Relaxed surfaces of Rb4Hf3S14 (C2/c)

Miller indices refer to the conventional cell with roughly a = 21.6 Å, b = 8.2 Å, c = 13.3 Å, beta = 111.8°. A slab's termination, or an adsorbate's site, needn't be the most stable one. Unless it was free, the lattice is the bulk crystal's, which may come from another functional.

A (11-1) slab (12 Hf, 16 Rb and 56 S atoms), relaxed in r2SCAN+rVV10:
84
Lattice="11.5116 0 0 4.1105 13.777 0 0 0 28.5239" pbc="T T F"
S 5.992 2.712 8.345
Rb 3.565 5.623 8.254
S 3.192 9.009 8.568
Rb 11.476 2.478 8.729
Rb 7.692 9.503 8.696
S 7.762 12.926 8.749
S 10.006 5.791 8.903
S 6.92 6.181 8.865
S 5.722 13.344 8.913
Rb 11.094 13.059 9.047
S 14.164 11.838 9.114
S 11.162 9.367 9.45
S 7.76 2.79 9.458
S 12.007 5.529 9.471
S 3.123 2.756 10.161
S 4.448 9.396 10.2
S 14.241 13.666 10.155
S 5.771 5.553 10.503
Hf 13.385 9.706 10.634
Hf 5.593 2.833 10.812
Hf 8.247 5.061 10.754
Hf 10.868 7.351 10.759
Hf 3.089 0.432 10.891
Hf 4.502 11.98 10.864
S 6.984 11.502 11.236
S 8.316 7.671 11.3
S 5.519 0.532 11.606
S 9.998 3.387 11.57
S 13.133 7.624 11.872
S 12.16 11.416 12.015
S 0.874 0.487 12.21
S 10.139 5.285 12.442
S 14.153 11.18 12.619
S 7.122 3.68 12.748
Rb 1.651 4.102 12.731
S 5.742 10.865 12.795
S 9.616 8.15 12.867
S 5.089 4.137 12.979
Rb 4.99 7.627 13.02
Rb 8.685 0.705 13.19
S 2.636 0.516 13.342
Rb 9.025 11.451 13.779
Rb 12.279 8.936 14.745
S 3.046 6.094 15.182
Rb 8.509 5.905 15.334
S 12.105 2.473 15.545
Rb 4.802 12.76 15.504
S 4.05 9.523 15.729
S 11.688 12.237 15.657
Rb 4.031 2.508 15.793
S 10.072 2.931 15.776
S 7.151 9.208 15.905
S 7.054 1.325 16.082
S 4.808 6.124 16.314
S 9.144 8.972 16.509
S 8.171 12.763 16.652
S 11.674 6.078 16.918
S 7.195 3.224 16.954
S 12.988 12.716 17.224
S 2.809 8.885 17.288
Hf 2.593 6.179 17.633
Hf 11.601 3.778 17.712
Hf 5.29 8.407 17.66
Hf 8.946 1.549 17.77
Hf 10.436 13.036 17.765
Hf 7.919 10.681 17.89
S 11.423 1.057 18.021
S 5.345 10.991 18.324
S 2.559 3.854 18.363
S 7.063 6.722 18.369
S 5.187 1.082 19.053
S 9.434 3.821 19.066
S 10.142 11.02 19.074
S 7.14 8.549 19.41
Rb 10.21 7.328 19.477
S 7.187 0.819 19.621
S 4.071 7.043 19.611
S 10.274 0.43 19.659
Rb 5.717 4.132 19.795
S 13.542 7.461 19.775
Rb 13.612 10.885 19.828
S 6.601 11.378 19.956
S 11.201 3.898 20.179
Rb 2.117 0.987 20.27

A (11-1) slab (12 Hf, 16 Rb and 56 S atoms), relaxed in r2SCAN+rVV10:
84
Lattice="11.5116 0 0 4.1105 13.777 0 0 0 30.8986" pbc="T T F"
Rb 3.913 4.163 8.32
S 13.1 13.06 9.497
S 6.192 5.728 9.811
S 9.941 2.764 9.926
Rb 10.283 6.165 9.887
S 10.715 9.51 10.004
Rb 7.137 12.917 9.965
S 1.512 2.429 10.1
S 8.678 9.949 10.127
S 5.583 8.547 10.337
Rb 14.026 9.79 10.251
S 2.588 6.017 10.594
S 14.834 13.176 10.658
S 3.504 2.202 10.756
S 10.164 13.133 11.331
S 5.659 10.378 11.37
S 8.686 2.192 11.487
S 7.337 6.096 11.513
Hf 11.151 1.715 11.89
Hf 4.782 6.422 11.854
Hf 12.615 13.292 11.935
Hf 2.27 4.017 11.991
Hf 7.417 8.692 12.112
Hf 10.16 10.855 12.118
S 11.22 4.337 12.396
S 9.879 8.146 12.497
S 1.418 0.071 12.746
S 12.572 10.998 12.821
S 4.493 4.369 13.12
S 3.527 8.135 13.196
S 7.92 10.957 13.433
S 1.526 1.964 13.621
S 5.508 7.898 13.835
S 9.994 0.418 13.898
Rb 4.571 0.738 13.911
S 12.45 4.848 14.017
S 8.61 7.539 14.048
S 7.954 0.843 14.079
Rb 7.98 4.224 14.17
Rb 4.158 11.222 14.365
S 9.68 10.965 14.568
Rb 11.983 8.147 14.947
Rb 3.639 5.63 15.951
S 5.942 2.812 16.331
Rb 11.464 2.555 16.534
Rb 7.642 9.553 16.729
S 7.668 12.934 16.82
S 7.012 6.238 16.851
S 3.172 8.929 16.882
Rb 11.051 13.039 16.987
S 5.628 13.359 17
S 10.114 5.879 17.063
S 14.096 11.813 17.277
S 7.702 2.82 17.466
S 12.095 5.642 17.702
S 11.129 9.408 17.778
S 3.05 2.779 18.077
S 14.204 13.706 18.153
S 5.743 5.631 18.402
S 4.402 9.44 18.503
Hf 5.462 2.922 18.78
Hf 8.205 5.085 18.786
Hf 13.352 9.76 18.908
Hf 3.007 0.485 18.964
Hf 10.84 7.355 19.045
Hf 4.471 12.062 19.008
S 8.285 7.681 19.386
S 6.936 11.585 19.412
S 9.963 3.399 19.529
S 5.459 0.644 19.567
S 12.118 11.575 20.143
S 0.788 0.601 20.24
S 13.034 7.76 20.305
Rb 1.596 3.987 20.648
S 10.039 5.23 20.561
S 6.944 3.828 20.772
S 14.11 11.348 20.799
Rb 8.485 0.86 20.934
S 4.907 4.267 20.895
Rb 5.339 7.612 21.012
S 5.681 11.013 20.973
S 9.43 8.049 21.088
S 2.522 0.717 21.402
Rb 11.709 9.614 22.578

A (10-1) slab (12 Hf, 16 Rb and 56 S atoms), relaxed in r2SCAN+rVV10:
84
Lattice="8.1919 0 0 0 20.8292 0 0 0 27.2238" pbc="T T F"
S 5.259 2.863 7.898
S 7.029 13.278 7.898
S 6.744 4.221 8.423
S 5.543 14.635 8.423
Rb 1.89 3.19 8.619
S 6.498 8.084 8.625
Rb 1.529 8.425 8.594
Rb 2.206 13.605 8.619
S 5.79 18.499 8.625
Rb 2.567 18.84 8.594
S 7.463 0.92 9.027
S 4.825 11.334 9.027
S 3.833 5.95 9.191
S 0.263 16.365 9.191
S 4.109 0.804 9.93
S 8.179 11.219 9.93
Hf 6.119 6.186 10.209
Hf 6.169 16.601 10.209
Hf 5.968 2.712 10.319
S 0.443 5.684 10.29
Hf 6.319 13.126 10.319
S 3.653 16.099 10.29
Hf 6.185 9.631 10.446
S 3.672 10.197 10.381
Hf 6.103 20.046 10.446
S 0.424 20.612 10.381
S 4.127 4.624 10.79
S 8.161 15.038 10.79
S 0.261 9.868 11.512
S 3.835 20.283 11.512
S 7.548 4.444 11.578
S 4.74 14.859 11.578
S 5.846 7.733 12.087
S 6.442 18.148 12.087
S 6.815 1.201 12.201
S 5.473 11.615 12.201
Rb 2.627 7.434 12.42
Rb 1.469 17.849 12.42
Rb 1.927 1.875 12.712
Rb 2.169 12.29 12.712
S 5.293 2.518 12.791
S 6.995 12.933 12.791
S 2.899 4.605 14.433
S 1.197 15.019 14.433
Rb 6.265 5.248 14.512
Rb 6.023 15.662 14.512
Rb 6.723 10.103 14.804
Rb 5.565 20.518 14.804
S 1.377 5.922 15.022
S 2.719 16.337 15.022
S 1.75 9.804 15.137
S 2.346 20.219 15.137
S 0.644 2.679 15.646
S 3.452 13.093 15.646
S 4.357 7.67 15.711
S 7.931 18.084 15.711
S 4.065 2.499 16.434
S 0.031 12.914 16.434
S 7.768 7.34 16.843
Hf 2.089 7.906 16.777
S 4.52 17.755 16.843
Hf 2.007 18.321 16.777
S 7.749 1.439 16.934
Hf 2.223 4.412 16.904
S 4.539 11.854 16.934
Hf 1.873 14.826 16.904
Hf 2.073 0.937 17.014
Hf 2.023 11.351 17.014
S 4.083 6.319 17.293
S 0.013 16.733 17.293
S 4.359 1.173 18.032
S 7.929 11.587 18.032
S 0.729 6.204 18.197
S 3.367 16.618 18.197
Rb 6.302 3.933 18.605
Rb 5.625 9.113 18.629
S 2.402 9.453 18.599
Rb 5.986 14.348 18.605
Rb 6.663 19.527 18.629
S 1.694 19.868 18.599
S 1.447 2.903 18.801
S 2.649 13.317 18.801
S 2.933 4.26 19.326
S 1.163 14.674 19.326

A (010) slab (18 Hf, 24 Rb and 84 S atoms), relaxed in r2SCAN+rVV10:
126
Lattice="13.3219 0 0 -5.5685 20.071 0 0 0 29.1449" pbc="T T F"
S 9.323 2.956 7.992
S 5.091 17.115 7.992
S 7.007 6.676 8.26
S 7.407 13.395 8.26
S 8.133 8.391 8.595
S 6.281 11.68 8.595
S 8.346 1.406 8.982
S 6.069 18.665 8.982
S 11.373 1.968 9.695
S 3.041 18.103 9.695
S 4.88 9.138 9.799
S 9.534 10.933 9.799
Rb 4.137 5.874 9.881
Rb -3.045 14.197 9.881
S 10.294 5.66 10.163
S 4.12 14.411 10.163
Hf 9.181 3.39 10.442
Hf 7.207 10.036 10.418
Hf 5.233 16.681 10.442
Hf 9.991 0 10.521
Hf 8.109 6.694 10.476
Rb -1.534 8.561 10.504
Rb 2.627 11.51 10.504
Hf 6.306 13.377 10.476
Rb 5.542 1.456 10.658
Rb -4.45 18.615 10.658
S 6.98 4.417 10.791
S 7.434 15.654 10.791
Rb -0.133 4.098 11.243
Rb 1.226 15.973 11.243
S 12.282 0.864 11.274
S 5.854 8.066 11.316
S 8.56 12.005 11.316
S 2.132 19.207 11.274
S 1.387 7.073 11.956
S 8.939 8.693 11.967
S 5.475 11.378 11.967
S -0.295 12.998 11.956
S 3.444 3.358 12.304
S -2.352 16.713 12.304
S 9.056 1.701 12.409
S 5.358 18.37 12.409
S 2.341 1.62 12.732
S 10.205 3.423 12.747
S 4.209 16.648 12.747
S -1.249 18.451 12.732
S 8.04 7.136 13.035
S 2.279 8.648 13.025
S -1.186 11.423 13.025
S 6.374 12.935 13.035
S -0.815 8.026 13.729
S 1.908 12.045 13.729
S 5.631 0.864 13.948
S -4.538 19.207 13.948
Rb 6.828 4.139 14.01
Rb 7.586 15.932 14.01
S 0.286 4.408 14.373
S 0.807 15.663 14.373
Hf 1.425 6.67 14.526
Rb 5.411 8.822 14.52
Hf 0.546 10.036 14.519
Rb 9.003 11.249 14.52
Hf -0.333 13.401 14.526
Hf 3.33 0 14.626
Rb 11.787 1.213 14.624
Hf 2.451 3.365 14.619
Hf -1.359 16.706 14.619
Rb 2.627 18.858 14.624
S 3.591 5.628 14.772
S -2.499 14.443 14.772
Rb 10.37 5.897 15.135
Rb 4.044 14.174 15.135
S -1.754 9.171 15.197
S 2.847 10.9 15.197
S 4.692 2.009 15.416
S -3.599 18.062 15.416
S 1.598 1.388 16.12
S 9.158 2.899 16.11
S 5.256 17.172 16.11
S -0.505 18.683 16.12
S 6.994 6.613 16.397
S 1.536 8.415 16.413
S -0.443 11.656 16.413
S 7.421 13.458 16.397
S 8.142 8.334 16.735
S 6.272 11.737 16.735
S 0.432 6.678 16.841
S 0.66 13.393 16.841
S 8.26 1.343 17.178
S 2.489 2.962 17.189
S -1.397 17.109 17.189
S 6.155 18.728 17.178
S 11.345 1.97 17.829
S 3.07 18.101 17.829
Rb 4.01 5.937 17.902
S 4.917 9.171 17.871
S 9.498 10.9 17.871
Rb -2.917 14.134 17.902
S 10.218 5.618 18.354
S 4.196 14.453 18.354
Rb -1.666 8.58 18.487
Rb 2.758 11.491 18.487
Rb 5.411 1.474 18.641
Hf 7.207 10.036 18.624
Rb -4.318 18.597 18.641
Hf 9.991 0 18.727
Hf 9.09 3.341 18.669
Hf 8.017 6.646 18.703
Hf 6.397 13.425 18.703
Hf 5.324 16.73 18.669
S 6.904 4.375 18.982
S 7.51 15.696 18.982
S 12.318 0.898 19.346
Rb -0.261 4.162 19.264
Rb 1.353 15.909 19.264
S 2.096 19.173 19.346
S 5.825 8.068 19.45
S 8.589 12.003 19.45
S 8.853 8.629 20.163
S 5.561 11.442 20.163
S 9.065 1.644 20.55
S 5.349 18.427 20.55
S 10.192 3.36 20.885
S 4.223 16.711 20.885
S 7.875 7.08 21.153
S 6.539 12.991 21.153

A (31-3) slab (18 Hf, 24 Rb and 84 S atoms), relaxed in r2SCAN+rVV10 with the first 52 atoms held:
126
Lattice="16.332 0 0 -5.3207 17.6807 0 0 0 28.5468" pbc="T T F"
S 8.294 12.422 12.222
S 1.895 16.363 12.169
S 2.278 5.904 12.284
S -2.906 10.951 12.288
S 0.246 11.314 12.298
S 9.884 6.77 12.532
S 1.6 7.878 12.456
S 4.752 8.242 12.466
S -0.432 13.289 12.47
S -0.048 2.83 12.585
S 5.013 11.947 12.858
S 9.913 3.196 13.011
S 6.663 15.442 12.974
S 11.056 16.728 12.979
S 3.574 3.374 13.102
S 6.737 8.449 13.105
S 13.432 0.738 13.787
S 9.407 13.311 13.758
Rb 4.999 0.324 13.883
Rb 2.368 13.333 14.136
Rb 9.817 0.051 14.228
Hf 1.387 4.159 14.2
Hf 6.885 13.004 14.204
Hf 8.834 15.89 14.228
S -3.727 17.345 14.246
Hf 15.949 1.192 14.347
Rb 7.519 5.3 14.319
S -0.59 5.686 14.301
Hf 3.181 7.141 14.319
Rb -1.111 8.954 14.29
Hf 5.13 10.027 14.343
Rb -3.206 14.077 14.256
Rb 9.647 9.698 14.411
Rb 12.337 5.026 14.664
S 3.903 4.612 14.76
S 2.608 9.72 14.789
S 13.761 1.977 15.444
S 5.278 14.582 15.442
S 7.422 2.154 15.536
S 0.959 6.303 15.568
S 5.352 7.589 15.573
S 7.002 11.084 15.688
S 1.052 2.521 15.962
S 2.131 16.261 16.014
S 12.447 9.742 16.077
S 7.263 14.79 16.08
S 10.415 15.153 16.091
S 11.768 11.717 16.249
S 3.721 10.609 16.325
S -1.411 12.08 16.259
S 9.737 17.127 16.263
S 10.12 6.668 16.377
S -1.854 12.155 7.956
S 8.4 2.119 8.503
S -1.766 8.501 8.5
S 7.788 4.101 8.695
S 10.973 4.426 8.698
S 0.904 16.598 8.792
S 11.215 8.099 9.107
S -3.464 11.554 9.112
S 0.884 12.85 9.185
S 4.42 17.268 9.262
S 12.953 4.597 9.384
S -1.998 14.568 9.891
S -0.725 9.471 10.03
Rb 5.437 14.346 10.241
Hf 7.538 0.309 10.344
Rb 13.222 1.448 10.42
Hf 13.084 9.163 10.39
Rb 2.665 10.251 10.434
Hf -1.331 12.041 10.406
S 5.544 1.859 10.527
Hf 9.357 3.31 10.503
Rb -0.647 6.026 10.535
Rb 8.712 9.288 10.546
S 2.425 13.396 10.502
Hf 0.496 15.019 10.527
Hf 11.334 6.188 10.556
Rb 5.424 5.121 10.791
Rb 11.156 13.889 10.79
S 10.059 0.78 10.96
S 8.773 5.885 10.987
Rb 2.334 0.999 11.052
S -1.747 15.76 11.634
S 11.432 10.727 11.688
S 8.267 15.971 11.726
S 7.109 2.449 11.801
S 11.527 3.768 11.815
S 13.168 7.27 11.956
S -1.153 15.761 16.591
S 5.809 1.583 16.732
S 10.226 2.901 16.746
S 3.748 7.06 16.821
S 13.762 7.271 16.913
S 0.583 12.304 16.859
Rb 15.001 4.351 17.495
S 7.277 4.57 17.587
S 3.242 17.146 17.559
Rb 11.911 0.229 17.756
Rb 0.859 9.142 17.757
Hf 7.979 2.041 18.044
S 11.792 3.491 18.02
Hf 11.519 8.012 18.019
S 9.59 9.635 18.045
Rb 3.303 13.743 18
Hf 0.681 16.843 17.991
Rb -3.67 17.006 18.012
Rb 4.114 3.903 18.126
Hf -2.986 10.99 18.141
Rb 9.35 12.78 18.113
Hf 9.798 5.042 18.203
Hf -1.069 13.869 18.157
Rb 6.578 8.685 18.306
S -3.592 13.56 18.517
S -2.319 8.463 18.656
S 4.382 0.754 19.163
S 7.595 5.763 19.285
S 11.13 10.181 19.362
S -0.853 11.477 19.434
S 0.799 14.932 19.44
S 6.362 0.924 19.848
S 11.111 6.433 19.755
S 9.548 1.25 19.852
S 8.936 3.232 20.044
S -2.551 14.53 20.047
S -2.463 10.876 20.591
